Relaxed crystal structures

PbBeF4 (I41/a), relaxed in r2SCAN:
{"group": "I4_1/a", "origin": 2, "cell": {"a": 5.032, "c": 12.117}, "sites": [["Be", "4a", 0, 0.25, 0.125], ["Pb", "4b", 0, 0.25, 0.625], ["F", "16f", 0.1023, 0.9876, 0.8042]]}
